Relaxed surfaces of Mg3Ta6HfO20 (Cmm2)

Miller indices refer to the conventional cell with roughly a = 6.7 Å, b = 6.7 Å, c = 15.4 Å. A slab's termination, or an adsorbate's site, needn't be the most stable one. Unless it was free, the lattice is the bulk crystal's, which may come from another functional.

A (100) slab with H added as an adsorbate (1 H, 3 Hf, 9 Mg, 60 O and 18 Ta atoms, net moment 1 μB), relaxed in r2SCAN with the first 55 atoms held:
91
Lattice="6.6821 0 0 0 15.4583 0 0 0 24.4085" pbc="T T F"
O 0 0.033 6.3
O 0 3.012 6.305
O 0 6.241 6.297
O 0 9.182 6.285
O 0 12.461 6.356
Ta 0 1.625 7.428
O 2.071 1.662 7.444
O 4.611 1.662 7.444
Mg 0 4.646 7.448
Ta 0 7.651 7.408
O 2.065 13.856 7.433
O 4.618 13.856 7.433
O 2.118 4.618 7.457
O 4.564 4.618 7.457
O 2.075 7.593 7.455
O 4.607 7.593 7.455
Hf 0 10.749 7.503
O 2.094 10.951 7.452
O 4.588 10.951 7.452
Ta 0 13.97 7.452
Mg 3.341 0.01 7.613
Mg 3.341 9.286 7.631
Ta 3.341 12.392 7.747
Ta 3.341 3.082 7.767
Ta 3.341 6.195 7.779
O 0 9.239 8.889
O 0 15.421 8.866
O 0 2.932 8.992
O 0 6.264 8.991
O 0 12.493 8.982
O 3.341 3.064 9.622
O 3.341 6.179 9.622
O 3.341 12.44 9.627
O 3.341 0.036 9.673
O 3.341 9.189 9.656
Ta 3.341 1.536 10.954
O 1.411 1.643 10.954
O 5.271 1.643 10.954
Ta 0 3.1 10.954
O 1.28 4.603 10.954
Mg 3.341 4.641 10.954
O 5.402 4.603 10.954
Ta 0 6.172 10.954
O 1.408 7.579 10.954
O 5.275 7.579 10.954
Ta 3.341 7.77 10.954
Mg 0 9.26 10.954
Hf 3.341 10.749 10.954
O 1.328 10.937 10.954
O 5.354 10.937 10.954
Ta 0 12.344 10.954
O 1.417 13.839 10.954
O 5.265 13.839 10.954
Ta 3.341 14.032 10.954
Mg 0 15.451 10.954
O 3.341 0.067 12.316
O 3.341 3.135 12.314
O 3.341 6.178 12.3
O 3.341 9.17 12.278
O 3.341 12.373 12.33
O 0 2.971 12.958
O 0.001 6.265 12.973
O 6.679 9.196 13.039
O 6.681 12.453 12.987
O 6.681 15.423 13.078
Ta 3.339 3.098 14.14
Ta 3.34 6.199 14.131
Ta 3.341 12.404 14.178
Mg 3.34 0.022 14.269
Mg 3.341 9.312 14.284
Mg 6.681 4.649 14.378
Ta 0 7.8 14.358
O 2.061 1.703 14.498
O 4.618 1.702 14.499
Ta 6.68 1.686 14.511
O 2.116 4.664 14.48
O 4.563 4.664 14.483
O 2.05 7.609 14.475
O 4.63 7.607 14.48
O 2.089 10.946 14.515
O 4.591 10.946 14.516
Hf 6.681 10.893 14.489
O 2.052 13.855 14.51
O 4.628 13.855 14.51
Ta 6.681 14.035 14.466
O -0.001 0.073 15.635
O 6.68 3.073 15.637
O 0.004 6.22 15.644
O -0.001 9.179 15.618
O 6.681 12.496 15.621
H 6.644 6.207 16.598

A (100) slab (3 Hf, 9 Mg, 60 O and 18 Ta atoms), relaxed in HSE06+D4 with the first 55 atoms held:
90
Lattice="6.6821 0 0 0 15.4583 0 0 0 24.4085" pbc="T T F"
O 0 0.033 6.3
O 0 3.012 6.305
O 0 6.241 6.297
O 0 9.182 6.285
O 0 12.461 6.356
Ta 0 1.625 7.428
O 2.071 1.662 7.444
O 4.611 1.662 7.444
Mg 0 4.646 7.448
Ta 0 7.651 7.408
O 2.065 13.856 7.433
O 4.618 13.856 7.433
O 2.118 4.618 7.457
O 4.564 4.618 7.457
O 2.075 7.593 7.455
O 4.607 7.593 7.455
Hf 0 10.749 7.503
O 2.094 10.951 7.452
O 4.588 10.951 7.452
Ta 0 13.97 7.452
Mg 3.341 0.01 7.613
Mg 3.341 9.286 7.631
Ta 3.341 12.392 7.747
Ta 3.341 3.082 7.767
Ta 3.341 6.195 7.779
O 0 9.239 8.889
O 0 15.421 8.866
O 0 2.932 8.992
O 0 6.264 8.991
O 0 12.493 8.982
O 3.341 3.064 9.622
O 3.341 6.179 9.622
O 3.341 12.44 9.627
O 3.341 0.036 9.673
O 3.341 9.189 9.656
Ta 3.341 1.536 10.954
O 1.411 1.643 10.954
O 5.271 1.643 10.954
Ta 0 3.1 10.954
O 1.28 4.603 10.954
Mg 3.341 4.641 10.954
O 5.402 4.603 10.954
Ta 0 6.172 10.954
O 1.408 7.579 10.954
O 5.275 7.579 10.954
Ta 3.341 7.77 10.954
Mg 0 9.26 10.954
Hf 3.341 10.749 10.954
O 1.328 10.937 10.954
O 5.354 10.937 10.954
Ta 0 12.344 10.954
O 1.417 13.839 10.954
O 5.265 13.839 10.954
Ta 3.341 14.032 10.954
Mg 0 15.451 10.954
O 3.341 0.036 12.223
O 3.341 9.186 12.242
O 3.341 3.06 12.279
O 3.341 6.183 12.279
O 3.341 12.444 12.272
O 0 2.927 12.903
O 0 6.266 12.905
O 0 12.496 12.916
O 0 9.236 13.012
O 0 15.423 13.035
Ta 3.341 3.082 14.128
Ta 3.341 6.197 14.117
Ta 3.341 12.395 14.147
Mg 3.341 0.011 14.271
Mg 3.341 9.287 14.253
O 2.072 1.666 14.441
O 4.61 1.666 14.441
Mg 0 4.649 14.445
O 2.125 4.619 14.428
O 4.557 4.619 14.428
O 2.076 7.59 14.431
O 4.606 7.59 14.431
Hf 0 10.751 14.387
O 2.097 10.956 14.43
O 4.585 10.956 14.43
Ta 0 13.973 14.436
Ta 0 1.624 14.457
Ta 0 7.654 14.477
O 2.066 13.855 14.45
O 4.617 13.855 14.45
O 0 12.468 15.526
O 0 0.033 15.581
O 0 3.01 15.573
O 0 6.247 15.584
O 0 9.181 15.598

A (100) slab with H added as an adsorbate (1 H, 3 Hf, 9 Mg, 60 O and 18 Ta atoms, net moment 1 μB), relaxed in HSE06+D4 with the first 55 atoms held:
91
Lattice="6.6821 0 0 0 15.4583 0 0 0 24.4085" pbc="T T F"
O 0 0.033 6.3
O 0 3.012 6.305
O 0 6.241 6.297
O 0 9.182 6.285
O 0 12.461 6.356
Ta 0 1.625 7.428
O 2.071 1.662 7.444
O 4.611 1.662 7.444
Mg 0 4.646 7.448
Ta 0 7.651 7.408
O 2.065 13.856 7.433
O 4.618 13.856 7.433
O 2.118 4.618 7.457
O 4.564 4.618 7.457
O 2.075 7.593 7.455
O 4.607 7.593 7.455
Hf 0 10.749 7.503
O 2.094 10.951 7.452
O 4.588 10.951 7.452
Ta 0 13.97 7.452
Mg 3.341 0.01 7.613
Mg 3.341 9.286 7.631
Ta 3.341 12.392 7.747
Ta 3.341 3.082 7.767
Ta 3.341 6.195 7.779
O 0 9.239 8.889
O 0 15.421 8.866
O 0 2.932 8.992
O 0 6.264 8.991
O 0 12.493 8.982
O 3.341 3.064 9.622
O 3.341 6.179 9.622
O 3.341 12.44 9.627
O 3.341 0.036 9.673
O 3.341 9.189 9.656
Ta 3.341 1.536 10.954
O 1.411 1.643 10.954
O 5.271 1.643 10.954
Ta 0 3.1 10.954
O 1.28 4.603 10.954
Mg 3.341 4.641 10.954
O 5.402 4.603 10.954
Ta 0 6.172 10.954
O 1.408 7.579 10.954
O 5.275 7.579 10.954
Ta 3.341 7.77 10.954
Mg 0 9.26 10.954
Hf 3.341 10.749 10.954
O 1.328 10.937 10.954
O 5.354 10.937 10.954
Ta 0 12.344 10.954
O 1.417 13.839 10.954
O 5.265 13.839 10.954
Ta 3.341 14.032 10.954
Mg 0 15.451 10.954
O 3.341 0.088 12.312
O 3.341 3.136 12.308
O 3.341 6.189 12.296
O 3.341 9.164 12.263
O 3.341 12.362 12.323
O 0 2.969 12.947
O 0.001 6.268 12.961
O 6.681 9.192 13.031
O 0 12.455 12.977
O 6.68 15.424 13.072
Ta 3.341 3.093 14.128
Ta 3.34 6.199 14.123
Mg 3.341 0.019 14.245
Ta 3.341 12.404 14.163
Ta 0 7.798 14.341
Mg 3.341 9.313 14.264
Mg -0.001 4.641 14.354
Ta 0 14.031 14.445
Ta 0 1.678 14.487
O 2.062 1.707 14.479
O 4.62 1.707 14.479
O 2.125 4.663 14.46
O 4.556 4.663 14.462
O 2.05 7.602 14.459
O 4.632 7.601 14.461
Hf 0 10.89 14.467
O 2.092 10.946 14.49
O 4.589 10.946 14.491
O 2.052 13.848 14.486
O 4.629 13.848 14.486
O 0.001 0.067 15.609
O 0 3.062 15.607
O 0.002 6.215 15.616
O 0 9.174 15.592
O 0 12.497 15.594
H 6.661 6.189 16.568
